Relaxed structures: VMnGaC

In VMnGaC, every Mn atom was replaced by Cr or Fe. Each began in the structure of VMnGaC, and the atoms and the lattice relaxed within its symmetry.

VMnGaC (P-3m1), spin-polarized, relaxed in PBEsol (VASP):
{"group": "P-3m1", "cell": {"a": 2.885, "c": 12.499}, "sites": [["C", "1a", 0, 0, 0], ["C", "1b", 0, 0, 0.5], ["Ga", "2d", "1/3", "2/3", 0.744], ["Mn", "2d", "1/3", "2/3", 0.4182], ["V", "2d", "1/3", "2/3", 0.088]]}

VMnGaC (P-3m1), spin-polarized, relaxed in LDA (our DFT code):
{"group": "P-3m1", "cell": {"a": 2.86, "c": 12.283}, "sites": [["C", "1a", 0, 0, 0], ["C", "1b", 0, 0, 0.5], ["Ga", "2d", "1/3", "2/3", 0.7421], ["Mn", "2d", "1/3", "2/3", 0.4185], ["V", "2d", "1/3", "2/3", 0.0889]]}

VCrGaC (P-3m1), relaxed in LDA (our DFT code):
{"group": "P-3m1", "cell": {"a": 2.848, "c": 12.381}, "sites": [["C", "1a", 0, 0, 0], ["C", "1b", 0, 0, 0.5], ["Cr", "2d", "1/3", "2/3", 0.417], ["Ga", "2d", "1/3", "2/3", 0.7437], ["V", "2d", "1/3", "2/3", 0.0887]]}

VFeGaC (P-3m1), spin-polarized, relaxed in LDA (our DFT code):
{"group": "P-3m1", "cell": {"a": 2.859, "c": 12.097}, "sites": [["C", "1a", 0, 0, 0], ["C", "1b", 0, 0, 0.5], ["Fe", "2d", "1/3", "2/3", 0.4224], ["Ga", "2d", "1/3", "2/3", 0.7382], ["V", "2d", "1/3", "2/3", 0.0904]]}

VFeGaC (P-3m1), spin-polarized, relaxed in r2SCAN (our DFT code):
{"group": "P-3m1", "cell": {"a": 2.882, "c": 12.43}, "sites": [["C", "1a", 0, 0, 0], ["C", "1b", 0, 0, 0.5], ["Fe", "2d", "1/3", "2/3", 0.4205], ["Ga", "2d", "1/3", "2/3", 0.7416], ["V", "2d", "1/3", "2/3", 0.0897]]}
